Relaxed structures: Fr2AgCl6

Hydrostatic pressure was applied to Fr2AgCl6. The atoms and the lattice relaxed at each pressure.

Fr2AgCl6 (Fm-3m), at 1.5 GPa, relaxed in r2SCAN (VASP):
{"group": "Fm-3m", "cell": {"a": 10.099}, "sites": [["Ag", "4a", 0, 0, 0], ["Cl", "24e", 0, 0, 0.2408], ["Fr", "8c", 0.25, 0.25, 0.25]]}

Fr2AgCl6 (Fm-3m), at 1.5 GPa, relaxed in PBEsol (VASP):
{"group": "Fm-3m", "cell": {"a": 9.92}, "sites": [["Ag", "4a", 0, 0, 0], ["Cl", "24e", 0, 0, 0.2433], ["Fr", "8c", 0.25, 0.25, 0.25]]}

Fr2AgCl6 (Fm-3m), at 3 GPa, relaxed in r2SCAN (VASP):
{"group": "Fm-3m", "cell": {"a": 9.908}, "sites": [["Ag", "4a", 0, 0, 0], ["Cl", "24e", 0, 0, 0.245], ["Fr", "8c", 0.25, 0.25, 0.25]]}

Fr2AgCl6 (Fm-3m), at 3 GPa, relaxed in PBEsol (VASP):
{"group": "Fm-3m", "cell": {"a": 9.732}, "sites": [["Ag", "4a", 0, 0, 0], ["Cl", "24e", 0, 0, 0.2477], ["Fr", "8c", 0.25, 0.25, 0.25]]}

Fr2AgCl6 (Fm-3m), at 4.5 GPa, relaxed in r2SCAN (VASP):
{"group": "Fm-3m", "cell": {"a": 9.764}, "sites": [["Ag", "4a", 0, 0, 0], ["Cl", "24e", 0, 0, 0.2484], ["Fr", "8c", 0.25, 0.25, 0.25]]}

Fr2AgCl6 (Fm-3m), at 4.5 GPa, relaxed in PBEsol (VASP):
{"group": "Fm-3m", "cell": {"a": 9.593}, "sites": [["Ag", "4a", 0, 0, 0], ["Cl", "24e", 0, 0, 0.251], ["Fr", "8c", 0.25, 0.25, 0.25]]}

Fr2AgCl6 (Fm-3m), at 6 GPa, relaxed in r2SCAN (VASP):
{"group": "Fm-3m", "cell": {"a": 9.649}, "sites": [["Ag", "4a", 0, 0, 0], ["Cl", "24e", 0, 0, 0.2505], ["Fr", "8c", 0.25, 0.25, 0.25]]}

Fr2AgCl6 (Fm-3m), at 6 GPa, relaxed in PBEsol (VASP):
{"group": "Fm-3m", "cell": {"a": 9.483}, "sites": [["Ag", "4a", 0, 0, 0], ["Cl", "24e", 0, 0, 0.2534], ["Fr", "8c", 0.25, 0.25, 0.25]]}
